Relaxed point defects in Ga8BiAs7 (F-43m)

Each is one defect in a periodic cell, named by the atoms that it adds and removes. Nearby atoms may have rearranged, and its site needn't be the most stable one. Unless it was free, the lattice is the bulk crystal's, which may come from another functional.

V in place of one Ga atom (As28Bi4Ga31V, atomic moments summing to 1.8 μB), relaxed in r2SCAN:
64
Lattice="0 11.5072 0 -11.5072 0 0 0 0 11.5072" pbc="T T T"
Bi -11.504 0.003 0
As -5.757 0.006 0.002
As -2.864 2.866 0.005
As -11.501 5.75 0.002
As -8.64 8.642 0.005
Ga -4.314 1.429 1.433
Ga -1.428 4.323 1.433
Ga -10.078 7.192 1.433
Ga -7.184 10.078 1.433
Ga -9.992 1.514 1.503
Ga -7.26 4.246 1.5
Ga -4.243 7.264 1.504
Ga -1.506 10 1.504
As -8.63 0.005 2.873
As -2.87 0 2.872
As -11.501 2.877 2.873
As -5.752 2.878 2.866
As -8.629 5.754 2.867
As -2.871 5.759 2.872
As -5.747 8.636 2.872
As 0.001 8.636 2.872
Ga -7.259 1.515 4.234
Ga -9.991 4.248 4.235
Ga -1.509 7.278 4.239
Ga -4.228 9.998 4.239
Ga -1.426 1.431 4.314
Ga -4.313 4.318 4.31
Ga -7.189 7.193 4.31
Ga -10.076 10.08 4.314
Bi -5.754 -0.001 5.742
As -8.632 2.874 5.745
As -2.877 2.867 5.747
As -5.756 5.75 5.74
Bi -0.001 5.753 5.742
As -8.639 8.63 5.747
As -11.505 0.001 5.751
As -2.895 8.612 5.77
Ga -10.073 1.433 7.177
Ga -1.497 4.225 7.249
Ga -7.192 4.315 7.178
V -4.339 7.167 7.228
Ga -7.28 10.008 7.249
Ga -1.433 10.073 7.177
Ga -4.246 1.507 7.259
Ga -10 7.261 7.259
As -8.631 0.01 8.63
As -2.872 0.004 8.626
As -11.496 2.874 8.631
As -5.746 2.879 8.629
As -2.851 5.735 8.637
As -8.628 5.761 8.629
As -11.502 8.635 8.627
As -5.77 8.655 8.637
Ga -1.501 1.509 9.989
Ga -4.224 4.231 10.006
Ga -7.276 7.283 10.006
Ga -9.996 10.006 9.99
Ga -7.181 1.441 10.071
Ga -10.065 4.326 10.071
Ga -1.419 7.192 10.079
Ga -4.315 10.087 10.079
As -8.628 2.878 11.503
Bi -5.752 5.755 11.497
As -2.874 8.632 11.505

V in place of one Ga atom (As28Bi4Ga31V, charge -2, atomic moments summing to 1.8 μB), relaxed in r2SCAN:
64
Lattice="0 11.5072 0 -11.5072 0 0 0 0 11.5072" pbc="T T T"
As -2.861 2.864 0.012
As -8.643 8.645 0.012
Bi -0.011 11.496 0.006
Ga -4.317 1.434 1.427
Ga -1.429 4.324 1.437
Ga -10.073 7.189 1.427
Ga -7.182 10.077 1.437
Ga -9.994 1.513 1.5
Ga -7.271 4.235 1.529
Ga -4.25 7.257 1.5
Ga -1.528 9.978 1.52
As -2.859 0.031 2.849
As -11.475 8.647 2.85
As -8.628 0.007 2.874
As -11.499 2.879 2.874
As -5.744 2.877 2.874
As -8.63 5.762 2.874
As -2.876 5.758 2.878
As -5.748 8.63 2.878
Ga -7.258 1.507 4.245
Ga -9.999 4.249 4.245
Ga -1.48 7.29 4.199
Ga -4.216 10.027 4.199
Ga -1.434 1.434 4.326
Ga -4.34 4.329 4.345
Ga -7.178 7.167 4.345
Ga -10.072 10.073 4.326
As -11.482 0.024 5.739
As -8.634 2.873 5.743
As -2.87 2.881 5.75
As -8.625 8.636 5.75
As -2.799 8.708 5.668
Bi -0.03 5.743 5.759
As -5.737 5.769 5.798
Bi -5.764 11.477 5.759
V -4.244 7.262 7.131
Ga -10.07 1.436 7.177
Ga -7.185 4.321 7.172
Ga -1.407 10.099 7.164
Ga -4.248 1.507 7.254
Ga -1.549 4.239 7.305
Ga -9.999 7.258 7.255
Ga -7.267 9.958 7.305
As -8.63 0.007 8.624
As -11.499 2.877 8.624
As -5.752 2.875 8.633
As -2.931 5.749 8.634
As -8.631 5.754 8.633
As -5.757 8.576 8.634
As -0.005 8.626 8.625
As -2.88 11.501 8.624
Ga -1.508 1.503 9.988
Ga -4.224 4.219 10.01
Ga -7.287 7.282 10.01
Ga -10.003 9.998 9.988
Ga -7.188 1.425 10.079
Ga -10.082 4.318 10.079
Ga -1.464 7.162 10.064
Ga -4.344 10.043 10.064
As -5.742 0.003 11.5
As -8.622 2.884 11.502
Bi -5.768 5.738 11.499
As -11.503 5.765 11.5
As -2.875 8.631 11.502

V in place of one Ga atom (As28Bi4Ga31V, charge -1, atomic moments summing to 2.5 μB), relaxed in r2SCAN:
64
Lattice="0 11.5072 0 -11.5072 0 0 0 0 11.5072" pbc="T T T"
As -5.752 0.002 0.001
As -2.863 2.858 0.019
As -11.504 5.754 0.001
As -8.648 8.643 0.019
As -2.88 8.626 0
Ga -4.315 1.432 1.43
Ga -1.43 4.323 1.436
Ga -10.074 7.191 1.43
Ga -7.184 10.076 1.436
Ga -9.993 1.513 1.501
Ga -7.257 4.249 1.506
Ga -4.252 7.255 1.503
Ga -1.512 9.993 1.505
As -8.629 0.005 2.875
As -2.863 0.019 2.859
As -11.501 2.877 2.875
As -5.753 2.873 2.869
As -8.633 5.753 2.87
As -2.876 5.756 2.879
As -11.487 8.643 2.859
As -5.751 8.631 2.879
Ga -7.26 1.51 4.244
Ga -9.996 4.247 4.244
Ga -1.486 7.288 4.212
Ga -4.219 10.021 4.211
Ga -1.43 1.439 4.321
Ga -4.34 4.329 4.33
Ga -7.178 7.167 4.33
Ga -10.068 10.077 4.321
As -11.495 0.012 5.747
As -8.637 2.869 5.747
As -2.816 8.69 5.685
As -2.88 2.876 5.755
Bi -0.021 5.745 5.754
As -5.749 5.757 5.785
As -8.631 8.626 5.754
Bi -5.762 11.486 5.754
V -4.266 7.24 7.149
Ga -10.07 1.436 7.176
Ga -7.187 4.319 7.168
Ga -1.416 10.091 7.166
Ga -4.25 1.505 7.26
Ga -1.533 4.242 7.292
Ga -10.001 7.256 7.261
Ga -7.264 9.973 7.292
As -8.632 0.007 8.628
As -11.499 2.874 8.628
As -5.749 2.882 8.634
As -2.912 5.744 8.639
As -8.625 5.757 8.634
As -5.763 8.594 8.639
As -0.004 8.629 8.628
As -2.878 11.502 8.628
Ga -1.508 1.508 9.989
Ga -4.209 4.218 10.009
Ga -7.288 7.298 10.009
Ga -9.998 9.998 9.989
Ga -7.18 1.435 10.07
Ga -10.072 4.327 10.07
Ga -1.448 7.168 10.064
Ga -4.339 10.058 10.064
As -8.626 2.88 11.502
Bi -5.758 5.749 11.48
Bi -0.002 11.504 11.503

V in place of one Ga atom (As28Bi4Ga31V, charge +1, atomic moments summing to 1.1 μB), relaxed in r2SCAN:
64
Lattice="0 11.5072 0 -11.5072 0 0 0 0 11.5072" pbc="T T T"
As -5.754 0.004 0.005
Bi 0 0 0.008
As -2.869 2.871 0.016
As -11.502 5.751 0.005
As -8.635 8.638 0.016
Ga -4.32 1.428 1.433
Ga -1.427 4.327 1.432
Ga -10.078 7.186 1.432
Ga -7.18 10.08 1.431
Ga -9.99 1.516 1.498
Ga -7.265 4.241 1.505
Ga -4.243 7.264 1.493
Ga -1.513 9.993 1.505
As -2.861 0.008 2.874
As -5.747 2.881 2.872
As -0.002 2.871 2.872
As -8.625 5.759 2.871
As -2.88 5.754 2.872
As -11.497 8.645 2.874
As -5.754 8.627 2.872
As -8.636 11.505 2.872
Ga -7.265 1.515 4.206
Ga -9.991 4.241 4.206
Ga -1.522 7.294 4.199
Ga -4.213 9.984 4.199
Ga -1.426 1.433 4.326
Ga -4.313 4.318 4.321
Ga -7.189 7.193 4.322
Ga -10.074 10.081 4.326
As -5.761 5.744 5.744
Bi -0.008 5.759 5.749
Bi -5.75 11.499 5.75
As -11.505 0.001 5.754
As -8.637 2.869 5.752
As -2.871 2.875 5.754
As -8.632 8.635 5.753
As -2.89 8.617 5.791
Ga -10.079 1.427 7.185
Ga -7.195 4.312 7.172
V -4.342 7.162 7.22
Ga -1.424 10.083 7.185
Ga -4.234 1.508 7.253
Ga -1.501 4.224 7.266
Ga -9.998 7.272 7.253
Ga -7.282 10.004 7.266
As -8.628 0.017 8.634
As -2.871 0.004 8.636
As -11.489 2.878 8.634
As -5.755 2.871 8.626
As -2.851 5.746 8.639
As -8.635 5.753 8.626
As -11.502 8.636 8.636
As -5.759 8.656 8.637
Ga -1.506 1.523 9.978
Ga -4.219 4.22 9.976
Ga -7.284 7.287 9.975
Ga -9.983 10.001 9.979
Ga -7.18 1.438 10.079
Ga -10.067 4.326 10.078
Ga -1.418 7.192 10.085
Ga -4.314 10.088 10.085
As -8.627 2.88 11.505
Bi -5.758 5.75 11.498
As -2.874 8.632 11.504

V in place of one Ga atom (As28Bi4Ga31V, charge -4, atomic moments summing to 1.9 μB), loosely relaxed in r2SCAN:
64
Lattice="0 11.5072 0 -11.5072 0 0 0 0 11.5072" pbc="T T T"
As -5.735 0.011 -0.001
As -11.495 5.772 -0.001
Bi -5.826 5.68 0.055
Bi -0.06 11.446 0.054
Ga -4.297 1.459 1.417
Ga -10.047 7.209 1.417
Ga -9.999 1.508 1.481
Ga -1.447 4.321 1.455
Ga -4.249 7.258 1.467
Ga -7.186 10.059 1.454
Ga -7.351 4.156 1.61
Ga -1.6 9.906 1.589
As -8.614 0.026 2.855
As -2.857 0.056 2.852
As -11.481 2.892 2.855
As -5.72 2.868 2.884
As -8.638 5.786 2.884
As -2.867 5.794 2.866
As -11.45 8.649 2.852
As -5.713 8.64 2.866
Ga -7.246 1.496 4.247
Ga -10.011 4.261 4.247
Ga -1.448 7.285 4.211
Ga -4.221 10.058 4.211
Ga -1.421 1.452 4.317
Ga -4.334 4.347 4.327
Ga -7.16 7.173 4.327
Ga -10.055 10.085 4.316
As -2.783 8.723 5.648
As -11.473 0.033 5.728
As -8.635 2.872 5.711
As -2.878 2.888 5.717
As -8.618 8.629 5.717
Bi -0.08 5.686 5.812
As -5.749 5.758 5.799
Bi -5.82 11.426 5.812
V -4.241 7.265 7.094
Ga -10.062 1.444 7.166
Ga -4.253 1.506 7.226
Ga -7.21 4.296 7.179
Ga -10.001 7.253 7.226
Ga -1.412 10.095 7.168
Ga -1.646 4.181 7.387
Ga -7.326 9.86 7.387
As -8.625 0.02 8.622
As -2.862 0.025 8.604
As -11.486 2.881 8.623
As -5.729 2.885 8.617
As -8.621 5.778 8.617
As -11.481 8.644 8.604
As -2.941 5.812 8.651
As -5.695 8.565 8.652
Ga -1.49 1.503 9.994
Ga -4.235 4.249 10.005
Ga -1.43 7.18 10.048
Ga -7.257 7.271 10.006
Ga -10.003 10.016 9.994
Ga -4.327 10.077 10.048
Ga -7.176 1.434 10.069
Ga -10.073 4.331 10.068
As -8.627 2.88 11.475
As -2.849 2.89 11.488
As -2.871 8.635 11.462
As -8.616 8.657 11.488

V in place of one Ga atom (As28Bi4Ga31V, charge +1, atomic moments summing to 1.1 μB), loosely relaxed in HSE06:
64
Lattice="0 11.5072 0 -11.5072 0 0 0 0 11.5072" pbc="T T T"
As -8.682 2.824 0.002
As -2.836 8.67 0.004
Bi -11.35 0.157 0.111
Ga -4.334 1.423 1.43
Ga -7.267 4.239 1.445
Ga -1.502 4.368 1.376
Ga -10.083 7.172 1.43
Ga -7.139 10.004 1.376
Ga -4.225 7.281 1.477
Ga -1.446 10.06 1.483
V -9.878 1.629 1.789
As -5.761 2.893 2.842
As -8.614 5.746 2.842
As -0.136 2.891 2.88
As -2.901 5.765 2.876
As -5.741 8.605 2.876
As -0.004 8.625 2.86
As -8.616 11.37 2.88
As -2.881 11.502 2.86
Ga -7.283 1.534 4.189
Ga -9.972 4.224 4.189
Ga -1.518 7.268 4.227
Ga -4.238 9.988 4.227
Ga -4.339 4.313 4.312
Ga -7.193 7.168 4.312
Ga -1.502 1.397 4.37
Ga -10.11 10.004 4.37
As -8.644 2.862 5.736
Bi -0.004 5.737 5.725
Bi -5.77 11.502 5.725
As -2.901 2.88 5.769
As -5.758 5.748 5.752
As -8.626 8.605 5.769
As -2.877 8.629 5.751
As -0.012 11.495 5.762
Ga -10.082 1.425 7.18
Ga -7.196 4.31 7.169
Ga -4.321 7.185 7.178
Ga -1.44 10.066 7.194
Ga -4.253 1.509 7.275
Ga -1.511 4.241 7.261
Ga -9.997 7.253 7.275
Ga -7.265 9.996 7.261
As -8.628 0.01 8.623
As -11.497 2.879 8.623
As -5.765 2.875 8.623
As -8.631 5.741 8.623
As -2.872 5.76 8.622
As -5.746 8.634 8.622
As -2.856 0 8.653
As -11.506 8.65 8.653
Ga -1.479 1.534 10.016
Ga -4.249 4.249 9.97
Ga -7.257 7.257 9.97
Ga -9.973 10.028 10.016
Ga -7.186 1.432 10.064
Ga -10.074 4.32 10.065
Ga -1.439 7.197 10.074
Ga -4.309 10.068 10.074
As -2.901 2.865 11.496
Bi -5.736 5.77 11.481
As -0.004 5.755 11.491
As -8.642 8.606 11.495
As -5.752 11.502 11.491

V in place of one Ga atom (As28Bi4Ga31V, atomic moments summing to 1.8 μB), relaxed in HSE06:
64
Lattice="0 11.5072 0 -11.5072 0 0 0 0 11.5072" pbc="T T T"
Bi -11.428 0.078 0.03
Bi -5.752 5.755 -0.001
As -2.865 8.641 0.003
Ga -4.329 1.425 1.429
Ga -1.461 4.334 1.42
Ga -10.081 7.178 1.429
Ga -7.172 10.045 1.421
Ga -7.278 4.228 1.476
Ga -4.237 7.269 1.501
Ga -1.479 10.028 1.481
V -9.939 1.568 1.614
As -2.872 -0.001 2.867
As -5.763 2.876 2.861
As -0.064 2.893 2.893
As -8.631 5.743 2.861
As -2.887 5.759 2.877
As -5.747 8.619 2.877
As 0 8.635 2.866
As -8.613 11.443 2.893
Ga -7.271 1.505 4.227
Ga -10.001 4.235 4.227
Ga -1.507 7.267 4.233
Ga -4.239 9.998 4.234
Ga -1.468 1.436 4.342
Ga -4.334 4.314 4.311
Ga -7.192 7.172 4.311
Ga -10.07 10.038 4.341
As -8.639 2.867 5.742
As -2.874 8.632 5.747
As -0.007 11.5 5.746
Bi -5.749 0.005 5.753
As -2.897 2.881 5.763
As -5.757 5.75 5.752
Bi -11.501 5.757 5.753
As -8.625 8.61 5.763
Ga -10.081 1.425 7.178
Ga -7.194 4.312 7.174
Ga -4.319 7.188 7.18
Ga -1.433 10.074 7.184
Ga -4.244 1.516 7.277
Ga -1.513 4.243 7.259
Ga -9.99 7.262 7.277
Ga -7.263 9.994 7.259
As -8.63 0 8.62
As -2.87 0.001 8.636
As -5.757 2.88 8.625
As 0 2.876 8.62
As -8.626 5.749 8.625
As -2.876 5.757 8.628
As -11.506 8.636 8.636
As -5.749 8.63 8.628
Ga -1.499 1.516 10.001
Ga -4.246 4.245 9.99
Ga -7.262 7.261 9.99
Ga -9.991 10.006 10.001
Ga -7.185 1.434 10.056
Ga -10.073 4.322 10.056
Ga -1.434 7.191 10.075
Ga -4.316 10.073 10.075
As -8.642 2.865 11.462
As -2.886 2.87 11.503
As -0.005 5.748 11.498
As -8.636 8.621 11.503
As -5.758 11.502 11.498

V in place of one Ga atom (As28Bi4Ga31V, charge -1, atomic moments summing to 2.5 μB), loosely relaxed in HSE06:
64
Lattice="0 11.5072 0 -11.5072 0 0 0 0 11.5072" pbc="T T T"
As -0.011 5.73 0.001
As -2.852 8.654 0.003
As -5.776 11.496 0.001
Bi -11.376 0.131 0.081
Ga -4.333 1.423 1.429
Ga -10.083 7.173 1.429
Ga -7.267 4.24 1.452
Ga -1.445 4.297 1.46
Ga -4.22 7.286 1.505
Ga -7.209 10.061 1.46
Ga -1.447 10.059 1.455
V -9.833 1.673 1.591
As -0.076 2.826 2.902
As -5.789 2.859 2.863
As -8.648 5.717 2.863
As -2.891 5.756 2.878
As -5.75 8.615 2.878
As 0 8.637 2.864
As -8.68 11.43 2.902
As -2.869 11.506 2.864
Ga -7.299 1.459 4.224
Ga -10.047 4.208 4.224
Ga -1.505 7.265 4.228
Ga -4.242 10.001 4.228
Ga -4.348 4.306 4.304
Ga -7.2 7.159 4.304
Ga -1.478 1.442 4.352
Ga -10.065 10.029 4.352
As -8.644 2.862 5.736
As -5.758 5.748 5.75
As -2.879 8.628 5.744
As -0.015 11.492 5.749
Bi -5.741 0.007 5.758
As -2.91 2.887 5.767
Bi -11.5 5.765 5.758
As -8.62 8.597 5.767
Ga -10.086 1.421 7.177
Ga -7.199 4.307 7.168
Ga -4.32 7.187 7.184
Ga -1.437 10.069 7.191
Ga -4.233 1.516 7.276
Ga -1.514 4.242 7.256
Ga -9.99 7.274 7.276
Ga -7.264 9.992 7.256
As -5.741 2.883 8.609
As -0.01 2.869 8.623
As -8.623 5.766 8.609
As -2.877 5.754 8.631
As -5.753 8.629 8.632
As -0.003 8.632 8.642
As -8.637 11.497 8.623
As -2.874 11.503 8.641
Ga -7.164 1.433 10.024
Ga -1.478 1.473 10.027
Ga -4.241 4.238 9.998
Ga -10.073 4.343 10.024
Ga -7.268 7.265 9.999
Ga -10.033 10.029 10.027
Ga -1.435 7.183 10.084
Ga -4.323 10.072 10.084
As -8.573 2.934 11.351
As -2.877 2.861 11.503
Bi -5.73 5.776 11.506
As -8.645 8.629 11.503

V in place of one Ga atom (As28Bi4Ga31V, charge +2), relaxed in HSE06:
64
Lattice="0 11.5072 0 -11.5072 0 0 0 0 11.5072" pbc="T T T"
As -2.901 2.868 0.004
As -8.638 8.605 0.003
As -2.83 8.676 0.011
Bi -11.302 0.205 0.132
Ga -4.333 1.421 1.433
Ga -1.491 4.368 1.374
Ga -10.086 7.173 1.433
Ga -7.139 10.015 1.374
Ga -7.288 4.218 1.519
Ga -4.235 7.271 1.477
Ga -1.447 10.059 1.52
V -9.834 1.672 1.732
As -0.093 2.835 2.839
As -8.671 11.414 2.839
As -2.885 0.003 2.867
As -5.754 2.876 2.862
As -8.63 5.752 2.862
As -2.895 5.761 2.876
As -11.504 8.621 2.867
As -5.746 8.611 2.875
Ga -7.299 1.54 4.197
Ga -9.967 4.208 4.196
Ga -1.523 7.268 4.233
Ga -4.239 9.984 4.233
Ga -4.335 4.32 4.317
Ga -7.186 7.171 4.317
Ga -1.495 1.387 4.373
Ga -10.119 10.011 4.373
As -8.643 2.864 5.749
Bi -0.014 5.721 5.718
Bi -5.785 11.491 5.718
As -2.895 2.88 5.762
As -5.751 5.756 5.753
As -8.626 8.611 5.762
As -2.878 8.629 5.753
As -0.014 11.492 5.767
Ga -10.084 1.423 7.173
Ga -7.189 4.318 7.164
Ga -4.318 7.188 7.182
Ga -1.442 10.064 7.197
Ga -4.254 1.505 7.26
Ga -1.523 4.243 7.266
Ga -10.002 7.253 7.26
Ga -7.263 9.983 7.267
As -8.631 0.013 8.616
As -11.494 2.876 8.617
As -5.76 2.878 8.616
As -8.628 5.747 8.616
As -2.874 5.764 8.63
As -5.742 8.632 8.63
As -2.85 0.004 8.655
As -11.502 8.657 8.655
Ga -7.145 1.395 10.038
Ga -1.491 1.563 10.009
Ga -4.247 4.248 9.969
Ga -10.11 4.36 10.038
Ga -7.259 7.259 9.969
Ga -9.943 10.015 10.01
Ga -1.44 7.207 10.07
Ga -4.299 10.067 10.07
As -8.726 2.779 11.469
Bi -5.777 5.729 11.492
As -0.013 5.769 11.495
As -5.737 11.493 11.496

V in place of one Ga atom (As28Bi4Ga31V, charge -2, atomic moments summing to 1.9 μB), relaxed in HSE06:
64
Lattice="0 11.5072 0 -11.5072 0 0 0 0 11.5072" pbc="T T T"
Bi -5.743 5.763 0.012
Bi -11.382 0.124 0.099
Ga -4.338 1.417 1.434
Ga -10.089 7.169 1.434
Ga -7.288 4.218 1.466
Ga -1.439 4.294 1.461
Ga -4.22 7.286 1.499
Ga -1.462 10.045 1.471
Ga -7.212 10.068 1.461
V -9.817 1.69 1.585
As -2.87 0 2.863
As -0.072 2.823 2.906
As -5.783 2.862 2.858
As -8.645 5.724 2.858
As -2.889 5.756 2.873
As -11.506 8.637 2.863
As -5.75 8.617 2.873
As -8.683 11.435 2.905
Ga -7.297 1.462 4.221
Ga -10.044 4.21 4.221
Ga -1.505 7.262 4.229
Ga -4.244 10.002 4.229
Ga -4.352 4.301 4.307
Ga -7.206 7.154 4.307
Ga -1.481 1.435 4.355
Ga -10.071 10.026 4.354
As -8.644 2.862 5.737
As -5.754 5.753 5.738
As -2.878 8.629 5.746
As -0.006 11.5 5.743
Bi -5.751 0.002 5.767
As -2.903 2.889 5.758
Bi -11.504 5.756 5.767
As -8.618 8.603 5.758
Ga -10.09 1.417 7.186
Ga -7.195 4.311 7.165
Ga -4.328 7.178 7.187
Ga -1.432 10.074 7.19
Ga -4.225 1.519 7.269
Ga -1.533 4.233 7.269
Ga -9.987 7.281 7.269
Ga -7.274 9.973 7.269
As -2.871 0 8.643
As -5.734 2.884 8.604
As -0.009 2.878 8.615
As -8.622 5.772 8.604
As -2.874 5.764 8.63
As -5.743 8.633 8.63
As 0.001 8.635 8.643
As -8.629 11.497 8.615
Ga -7.163 1.429 10.02
Ga -1.472 1.479 10.027
Ga -4.241 4.244 9.997
Ga -10.077 4.343 10.02
Ga -7.262 7.265 9.997
Ga -10.028 10.034 10.027
Ga -1.437 7.178 10.092
Ga -4.328 10.069 10.092
As -8.565 2.941 11.33
As -2.879 2.865 11.502
As -0.002 5.734 11.503
As -8.642 8.627 11.502
As -2.85 8.656 11.505
As -5.772 11.504 11.502
